Relaxed structures from a DFT study of Ta(N(CH3)2)2 adsorbed on N-terminated ε-TaN(10-11)

They can include metastable forms and reference structures, such as a clean host or a free molecule. Learned potentials proposed many of the starting structures, and made any amorphous part.

A slab (C4H12N50Ta49), relaxed in rev-vdW-DF2 with the first 56 atoms held:
115
Lattice="10.7408 0 0 0 10.4199 0 0 0 27.5" pbc="T T F"
N 3.712 1.023 6
N 9.083 3.628 6
N 3.712 6.233 6
N 9.083 8.838 6
Ta 5.541 0 6.553
Ta 0.17 2.605 6.553
Ta 5.541 5.21 6.553
Ta 0.17 7.815 6.553
Ta 2.224 0 6.961
N 7.594 0.559 6.961
Ta 7.594 2.605 6.961
N 2.224 3.164 6.961
Ta 2.224 5.21 6.961
N 7.594 5.769 6.961
Ta 7.594 7.815 6.961
N 2.224 8.374 6.961
Ta 9.648 0 7.369
Ta 4.277 2.605 7.369
Ta 9.648 5.21 7.369
Ta 4.277 7.815 7.369
N 0.735 1.023 7.922
N 6.106 3.628 7.922
N 0.735 6.233 7.922
N 6.106 8.838 7.922
N 5.292 1.023 8.447
N 10.662 3.628 8.447
N 5.292 6.233 8.447
N 10.662 8.838 8.447
Ta 7.12 0 9
Ta 1.75 2.605 9
Ta 7.12 5.21 9
Ta 1.75 7.815 9
Ta 3.803 0 9.408
N 9.174 0.559 9.408
Ta 9.174 2.605 9.408
N 3.803 3.164 9.408
Ta 3.803 5.21 9.408
N 9.174 5.769 9.408
Ta 9.174 7.815 9.408
N 3.803 8.374 9.408
Ta 0.486 0 9.816
Ta 5.857 2.605 9.816
Ta 0.486 5.21 9.816
Ta 5.857 7.815 9.816
N 2.315 1.023 10.369
N 7.685 3.628 10.369
N 2.315 6.233 10.369
N 7.685 8.838 10.369
N 6.872 1.023 10.894
N 1.501 3.628 10.894
N 6.872 6.233 10.894
N 1.501 8.838 10.894
Ta 8.7 0 11.447
Ta 3.33 2.605 11.447
Ta 8.7 5.21 11.447
Ta 3.33 7.815 11.447
Ta 5.382 5.202 11.835
N 0.021 5.78 11.809
N 0.012 0.559 11.867
Ta 0.014 2.604 11.866
N 5.378 3.163 11.854
Ta 0.01 7.814 11.854
N 5.388 8.368 11.86
Ta 5.39 10.408 11.853
Ta 2.065 0.006 12.265
Ta 7.441 2.596 12.261
Ta 2.078 5.196 12.261
Ta 7.459 7.832 12.282
N 3.896 1.019 12.789
N 9.261 3.629 12.801
N 3.92 6.228 12.794
N 9.266 8.844 12.824
N 8.425 6.222 13.291
N 3.042 8.817 13.337
N 8.424 0.995 13.372
N 3.012 3.576 13.354
Ta 4.95 2.623 13.913
Ta 10.352 5.23 13.855
Ta 5.001 7.813 13.948
Ta 10.369 10.41 13.944
Ta 1.502 7.79 14.249
N 1.628 0.65 14.316
Ta 1.401 2.668 14.321
N 6.963 3.147 14.271
N 1.654 5.779 14.293
N 7.005 8.409 14.336
Ta 6.844 10.416 14.265
Ta 6.989 5.176 14.377
Ta 3.711 0.029 14.591
Ta 3.763 5.23 14.601
Ta 8.989 2.631 14.684
Ta 9.07 7.703 14.728
N 0.038 8.768 15.13
N 5.347 0.973 15.161
N 5.398 6.171 15.175
N 10.659 3.745 15.316
Ta 9.114 5.087 16.292
H 6.435 3.258 16.731
N 8.55 3.007 16.829
N 8.959 7.18 16.86
H 6.814 7.308 17.001
H 10.537 2.491 17.411
C 7.197 2.82 17.387
H 0.192 7.771 17.351
H 6.964 1.747 17.501
H 7.456 5.751 17.519
C 7.682 6.878 17.516
C 9.507 2.385 17.772
C 9.96 7.661 17.841
H 9.287 1.307 17.887
H 9.662 8.647 18.239
H 7.126 3.293 18.387
H 7.697 7.158 18.581
H 10.051 6.961 18.693
H 9.425 2.853 18.773

A slab (C4H12N50Ta49), relaxed in rev-vdW-DF2 with the first 56 atoms held:
115
Lattice="10.7408 0 0 0 10.4199 0 0 0 27.5" pbc="T T F"
N 3.712 1.023 6
N 9.083 3.628 6
N 3.712 6.233 6
N 9.083 8.838 6
Ta 5.541 0 6.553
Ta 0.17 2.605 6.553
Ta 5.541 5.21 6.553
Ta 0.17 7.815 6.553
Ta 2.224 0 6.961
N 7.594 0.559 6.961
Ta 7.594 2.605 6.961
N 2.224 3.164 6.961
Ta 2.224 5.21 6.961
N 7.594 5.769 6.961
Ta 7.594 7.815 6.961
N 2.224 8.374 6.961
Ta 9.648 0 7.369
Ta 4.277 2.605 7.369
Ta 9.648 5.21 7.369
Ta 4.277 7.815 7.369
N 0.735 1.023 7.922
N 6.106 3.628 7.922
N 0.735 6.233 7.922
N 6.106 8.838 7.922
N 5.292 1.023 8.447
N 10.662 3.628 8.447
N 5.292 6.233 8.447
N 10.662 8.838 8.447
Ta 7.12 0 9
Ta 1.75 2.605 9
Ta 7.12 5.21 9
Ta 1.75 7.815 9
Ta 3.803 0 9.408
N 9.174 0.559 9.408
Ta 9.174 2.605 9.408
N 3.803 3.164 9.408
Ta 3.803 5.21 9.408
N 9.174 5.769 9.408
Ta 9.174 7.815 9.408
N 3.803 8.374 9.408
Ta 0.486 0 9.816
Ta 5.857 2.605 9.816
Ta 0.486 5.21 9.816
Ta 5.857 7.815 9.816
N 2.315 1.023 10.369
N 7.685 3.628 10.369
N 2.315 6.233 10.369
N 7.685 8.838 10.369
N 6.872 1.023 10.894
N 1.501 3.628 10.894
N 6.872 6.233 10.894
N 1.501 8.838 10.894
Ta 8.7 0 11.447
Ta 3.33 2.605 11.447
Ta 8.7 5.21 11.447
Ta 3.33 7.815 11.447
N 0.008 0.55 11.844
N 5.393 3.166 11.841
Ta 0.025 7.792 11.849
Ta 0.016 2.592 11.851
Ta 5.39 5.199 11.855
N 0.011 5.753 11.858
N 5.384 8.375 11.857
Ta 5.392 10.415 11.858
Ta 7.445 2.594 12.291
Ta 2.066 5.217 12.267
Ta 7.443 7.816 12.264
Ta 2.058 10.411 12.26
N 3.884 1.02 12.786
N 9.268 3.62 12.811
N 3.903 6.234 12.805
N 9.284 8.827 12.785
N 3.032 3.619 13.338
N 8.409 6.211 13.329
N 3.045 8.824 13.335
N 8.428 0.984 13.355
Ta 4.897 2.641 13.881
Ta 10.36 5.204 13.933
Ta 4.969 7.849 13.937
Ta 10.355 10.412 13.916
N 1.624 0.549 14.335
Ta 1.495 2.572 14.254
Ta 6.856 5.249 14.266
N 1.637 5.801 14.324
Ta 1.504 7.812 14.274
N 7.02 8.398 14.329
Ta 6.894 10.402 14.3
N 6.99 3.195 14.38
Ta 3.702 0.045 14.584
Ta 3.731 5.252 14.605
Ta 9.104 7.839 14.591
Ta 9.107 2.564 14.697
N 0.061 3.577 15.145
N 5.388 6.233 15.157
N 0.006 8.784 15.17
N 5.335 1.032 15.28
Ta 6.448 2.373 16.23
N 8.525 2.715 16.809
H 7.955 4.768 16.964
H 9.158 0.725 17.194
H 9.636 4.431 17.418
C 8.607 4.032 17.471
C 9.239 1.726 17.638
H 10.31 1.992 17.71
H 6.396 0.62 17.863
N 5.593 2.57 18.007
H 4.701 4.438 18.242
H 8.287 3.95 18.526
C 5.792 1.25 18.573
H 4.84 0.707 18.724
H 8.82 1.707 18.663
C 4.777 3.478 18.771
H 3.753 3.078 18.912
H 6.365 1.264 19.519
H 5.205 3.665 19.776

A slab (C4H12N50Ta49), relaxed in rev-vdW-DF2 with the first 56 atoms held:
115
Lattice="10.7408 0 0 0 10.4199 0 0 0 27.5" pbc="T T F"
N 3.712 1.023 6
N 9.083 3.628 6
N 3.712 6.233 6
N 9.083 8.838 6
Ta 5.541 0 6.553
Ta 0.17 2.605 6.553
Ta 5.541 5.21 6.553
Ta 0.17 7.815 6.553
Ta 2.224 0 6.961
N 7.594 0.559 6.961
Ta 7.594 2.605 6.961
N 2.224 3.164 6.961
Ta 2.224 5.21 6.961
N 7.594 5.769 6.961
Ta 7.594 7.815 6.961
N 2.224 8.374 6.961
Ta 9.648 0 7.369
Ta 4.277 2.605 7.369
Ta 9.648 5.21 7.369
Ta 4.277 7.815 7.369
N 0.735 1.023 7.922
N 6.106 3.628 7.922
N 0.735 6.233 7.922
N 6.106 8.838 7.922
N 5.292 1.023 8.447
N 10.662 3.628 8.447
N 5.292 6.233 8.447
N 10.662 8.838 8.447
Ta 7.12 0 9
Ta 1.75 2.605 9
Ta 7.12 5.21 9
Ta 1.75 7.815 9
Ta 3.803 0 9.408
N 9.174 0.559 9.408
Ta 9.174 2.605 9.408
N 3.803 3.164 9.408
Ta 3.803 5.21 9.408
N 9.174 5.769 9.408
Ta 9.174 7.815 9.408
N 3.803 8.374 9.408
Ta 0.486 0 9.816
Ta 5.857 2.605 9.816
Ta 0.486 5.21 9.816
Ta 5.857 7.815 9.816
N 2.315 1.023 10.369
N 7.685 3.628 10.369
N 2.315 6.233 10.369
N 7.685 8.838 10.369
N 6.872 1.023 10.894
N 1.501 3.628 10.894
N 6.872 6.233 10.894
N 1.501 8.838 10.894
Ta 8.7 0 11.447
Ta 3.33 2.605 11.447
Ta 8.7 5.21 11.447
Ta 3.33 7.815 11.447
N 0.021 0.57 11.809
Ta 5.382 10.412 11.835
Ta 0.011 2.604 11.856
N 5.388 3.158 11.859
Ta 5.389 5.198 11.853
N 0.012 5.769 11.867
Ta 0.014 7.813 11.865
N 5.378 8.374 11.854
Ta 7.458 2.622 12.282
Ta 2.065 5.215 12.266
Ta 7.44 7.806 12.261
Ta 2.079 10.406 12.261
N 3.919 1.018 12.795
N 9.267 3.634 12.822
N 3.896 6.229 12.789
N 9.261 8.838 12.799
N 8.424 1.01 13.295
N 3.043 3.607 13.338
N 8.422 6.205 13.37
N 3.013 8.787 13.353
Ta 10.351 0.017 13.854
Ta 5.001 2.603 13.946
Ta 10.367 5.197 13.944
Ta 4.95 7.834 13.915
Ta 1.502 2.582 14.25
N 1.651 0.57 14.296
N 7.007 3.2 14.333
Ta 6.844 5.207 14.265
N 1.627 5.858 14.317
Ta 1.405 7.876 14.32
N 6.963 8.359 14.271
Ta 6.988 10.387 14.386
Ta 3.763 0.022 14.603
Ta 3.71 5.241 14.592
Ta 9.073 2.491 14.721
Ta 8.989 7.838 14.681
N 0.037 3.557 15.132
N 5.395 0.965 15.179
N 5.348 6.184 15.162
N 10.659 8.948 15.313
Ta 9.12 10.294 16.298
H 6.443 8.533 16.722
N 8.553 8.23 16.82
N 8.951 1.934 16.894
H 6.816 2.009 16.916
H 0.289 1.978 17.375
H 10.527 7.655 17.393
C 7.198 8.108 17.393
C 7.666 2.293 17.551
H 6.942 7.047 17.56
H 7.63 3.382 17.733
C 10.07 2.329 17.782
C 9.498 7.593 17.768
H 10.134 3.428 17.864
H 9.238 6.528 17.906
H 7.144 8.63 18.369
H 7.569 1.791 18.533
H 9.929 1.906 18.794
H 9.445 8.084 18.761

A slab (C4H12N50Ta49), relaxed in rev-vdW-DF2 with the first 56 atoms held:
115
Lattice="10.7408 0 0 0 10.4199 0 0 0 27.5" pbc="T T F"
N 3.712 1.023 6
N 9.083 3.628 6
N 3.712 6.233 6
N 9.083 8.838 6
Ta 5.541 0 6.553
Ta 0.17 2.605 6.553
Ta 5.541 5.21 6.553
Ta 0.17 7.815 6.553
Ta 2.224 0 6.961
N 7.594 0.559 6.961
Ta 7.594 2.605 6.961
N 2.224 3.164 6.961
Ta 2.224 5.21 6.961
N 7.594 5.769 6.961
Ta 7.594 7.815 6.961
N 2.224 8.374 6.961
Ta 9.648 0 7.369
Ta 4.277 2.605 7.369
Ta 9.648 5.21 7.369
Ta 4.277 7.815 7.369
N 0.735 1.023 7.922
N 6.106 3.628 7.922
N 0.735 6.233 7.922
N 6.106 8.838 7.922
N 5.292 1.023 8.447
N 10.662 3.628 8.447
N 5.292 6.233 8.447
N 10.662 8.838 8.447
Ta 7.12 0 9
Ta 1.75 2.605 9
Ta 7.12 5.21 9
Ta 1.75 7.815 9
Ta 3.803 0 9.408
N 9.174 0.559 9.408
Ta 9.174 2.605 9.408
N 3.803 3.164 9.408
Ta 3.803 5.21 9.408
N 9.174 5.769 9.408
Ta 9.174 7.815 9.408
N 3.803 8.374 9.408
Ta 0.486 0 9.816
Ta 5.857 2.605 9.816
Ta 0.486 5.21 9.816
Ta 5.857 7.815 9.816
N 2.315 1.023 10.369
N 7.685 3.628 10.369
N 2.315 6.233 10.369
N 7.685 8.838 10.369
N 6.872 1.023 10.894
N 1.501 3.628 10.894
N 6.872 6.233 10.894
N 1.501 8.838 10.894
Ta 8.7 0 11.447
Ta 3.33 2.605 11.447
Ta 8.7 5.21 11.447
Ta 3.33 7.815 11.447
N 0.023 0.561 11.841
Ta 5.396 5.187 11.849
N 5.379 8.365 11.844
Ta 0.02 2.594 11.855
N 5.382 3.148 11.858
N 0.014 5.77 11.857
Ta 0.021 7.81 11.858
Ta 5.386 10.407 11.851
Ta 7.436 2.612 12.267
Ta 2.073 5.212 12.264
Ta 7.429 7.806 12.26
Ta 2.075 10.409 12.291
N 3.898 1.016 12.811
N 9.273 3.63 12.805
N 3.913 6.222 12.785
N 9.254 8.835 12.786
N 8.402 1.014 13.338
N 3.038 3.606 13.329
N 8.415 6.219 13.335
N 3.057 8.799 13.355
Ta 10.267 0.036 13.882
Ta 4.99 2.599 13.933
Ta 10.339 5.244 13.937
Ta 4.984 7.807 13.916
Ta 1.486 2.644 14.266
N 7.008 3.196 14.324
Ta 6.874 5.207 14.274
N 1.65 5.792 14.329
Ta 1.524 7.797 14.3
N 6.995 8.364 14.335
Ta 6.865 10.387 14.254
N 1.619 0.59 14.381
Ta 9.101 2.647 14.605
Ta 3.734 5.234 14.591
Ta 9.072 7.86 14.583
Ta 3.736 10.379 14.697
N 5.431 0.973 15.145
N 0.018 3.628 15.157
N 5.376 6.179 15.17
N 10.706 8.846 15.28
Ta 1.078 10.186 16.231
N 3.155 0.112 16.809
H 2.573 2.162 16.963
H 3.799 8.546 17.195
H 4.257 1.835 17.413
C 3.23 1.43 17.469
C 3.874 9.547 17.639
H 4.944 9.819 17.71
H 1.036 8.429 17.858
N 0.227 10.377 18.01
H 10.071 1.822 18.255
H 2.913 1.347 18.524
C 0.432 9.056 18.571
H 10.222 8.509 18.723
H 3.456 9.526 18.663
C 10.151 0.859 18.78
H 9.129 0.456 18.922
H 1.006 9.068 19.517
H 10.58 1.044 19.784

A slab (C4H12N50Ta49), relaxed in rev-vdW-DF2 with the first 56 atoms held:
115
Lattice="10.7408 0 0 0 10.4199 0 0 0 27.5" pbc="T T F"
N 3.712 1.023 6
N 9.083 3.628 6
N 3.712 6.233 6
N 9.083 8.838 6
Ta 5.541 0 6.553
Ta 0.17 2.605 6.553
Ta 5.541 5.21 6.553
Ta 0.17 7.815 6.553
Ta 2.224 0 6.961
N 7.594 0.559 6.961
Ta 7.594 2.605 6.961
N 2.224 3.164 6.961
Ta 2.224 5.21 6.961
N 7.594 5.769 6.961
Ta 7.594 7.815 6.961
N 2.224 8.374 6.961
Ta 9.648 0 7.369
Ta 4.277 2.605 7.369
Ta 9.648 5.21 7.369
Ta 4.277 7.815 7.369
N 0.735 1.023 7.922
N 6.106 3.628 7.922
N 0.735 6.233 7.922
N 6.106 8.838 7.922
N 5.292 1.023 8.447
N 10.662 3.628 8.447
N 5.292 6.233 8.447
N 10.662 8.838 8.447
Ta 7.12 0 9
Ta 1.75 2.605 9
Ta 7.12 5.21 9
Ta 1.75 7.815 9
Ta 3.803 0 9.408
N 9.174 0.559 9.408
Ta 9.174 2.605 9.408
N 3.803 3.164 9.408
Ta 3.803 5.21 9.408
N 9.174 5.769 9.408
Ta 9.174 7.815 9.408
N 3.803 8.374 9.408
Ta 0.486 0 9.816
Ta 5.857 2.605 9.816
Ta 0.486 5.21 9.816
Ta 5.857 7.815 9.816
N 2.315 1.023 10.369
N 7.685 3.628 10.369
N 2.315 6.233 10.369
N 7.685 8.838 10.369
N 6.872 1.023 10.894
N 1.501 3.628 10.894
N 6.872 6.233 10.894
N 1.501 8.838 10.894
Ta 8.7 0 11.447
Ta 3.33 2.605 11.447
Ta 8.7 5.21 11.447
Ta 3.33 7.815 11.447
Ta 5.382 5.203 11.835
N 0.021 5.78 11.809
N 0.012 0.559 11.867
Ta 0.014 2.603 11.865
N 5.378 3.164 11.854
Ta 0.011 7.814 11.856
N 5.388 8.368 11.859
Ta 5.389 10.408 11.853
Ta 2.065 0.005 12.266
Ta 7.44 2.596 12.261
Ta 2.079 5.196 12.261
Ta 7.458 7.832 12.282
N 3.896 1.019 12.789
N 9.26 3.628 12.799
N 3.919 6.228 12.795
N 9.267 8.844 12.822
N 8.424 6.22 13.295
N 3.042 8.817 13.338
N 8.422 0.995 13.37
N 3.013 3.577 13.353
Ta 4.95 2.624 13.915
Ta 10.351 5.227 13.854
Ta 5 7.813 13.946
Ta 10.367 10.408 13.944
Ta 1.502 7.792 14.25
N 1.627 0.648 14.317
Ta 1.405 2.666 14.32
N 6.962 3.15 14.27
N 1.651 5.779 14.297
N 7.007 8.41 14.332
Ta 6.845 10.417 14.266
Ta 6.988 5.177 14.386
Ta 3.711 0.032 14.592
Ta 3.763 5.232 14.603
Ta 8.989 2.628 14.681
Ta 9.073 7.703 14.721
N 0.037 8.768 15.132
N 5.348 0.974 15.163
N 5.395 6.175 15.179
N 10.659 3.738 15.313
Ta 9.119 5.084 16.297
H 6.444 3.34 16.725
N 8.552 3.02 16.82
N 8.95 7.144 16.894
H 6.816 7.231 16.906
H 10.524 2.441 17.392
C 7.197 2.907 17.394
H 0.286 7.182 17.376
C 7.665 7.509 17.546
H 6.932 1.847 17.557
H 7.633 8.599 17.728
C 9.495 2.385 17.769
C 10.069 7.539 17.782
H 9.231 1.321 17.913
H 10.137 8.638 17.859
H 7.148 3.425 18.373
H 7.559 7.007 18.526
H 9.447 2.881 18.759
H 9.925 7.12 18.795
